Relaxed structures: P-6m2 NbN(10-10) on Fm-3m Cu(100)

4 cells of NbN(10-10) on 5 of Cu(100), with [1-210] along [01-3]; the film is strained by −1.8% and −4.3% in the plane and +1.7% along its normal. The learned potential PET-MAD placed the film on the substrate, for up to three pairs of terminations. DFT then relaxed up to 6 Å on each side of the interface, with the rest of the substrate held and the rest of the film rigid, and the same atoms of each slab alone.

The strained slab of P-6m2 NbN(10-10) alone (20 N and 20 Nb atoms), relaxed in r2SCAN+rVV10:
40
Lattice="2.5239 5.0479 0 -5.0479 2.5239 0 0 0 25.6" pbc="T T F"
N -0.616 3.169 7.259
N -3.14 4.431 7.259
N 0.646 5.693 7.259
N -1.878 6.955 7.259
Nb 0.014 1.278 7.898
Nb -2.51 2.54 7.898
Nb 1.276 3.802 7.898
Nb -1.248 5.064 7.898
N -1.244 1.909 9.664
N -3.768 3.17 9.664
N 0.018 4.433 9.664
N -2.506 5.695 9.664
Nb 0.649 2.538 10.535
Nb -1.875 3.8 10.535
Nb 1.911 5.062 10.535
Nb -0.613 6.324 10.535
N -0.612 3.173 12.255
N -3.136 4.435 12.255
N 0.65 5.697 12.255
N -1.874 6.959 12.255
Nb 0.018 1.279 13.137
Nb -2.506 2.541 13.137
Nb 1.28 3.803 13.137
Nb -1.244 5.065 13.137
N -1.246 1.909 14.856
N -3.77 3.171 14.856
N 0.016 4.433 14.856
N -2.508 5.695 14.856
Nb 0.648 2.54 15.741
Nb -1.876 3.802 15.741
Nb 1.91 5.064 15.741
Nb -0.614 6.326 15.741
N -0.615 3.171 17.428
N -3.139 4.433 17.428
N 0.647 5.695 17.428
N -1.877 6.957 17.428
Nb 0.016 1.279 18.341
Nb -2.508 2.541 18.341
Nb 1.278 3.803 18.341
Nb -1.246 5.065 18.341
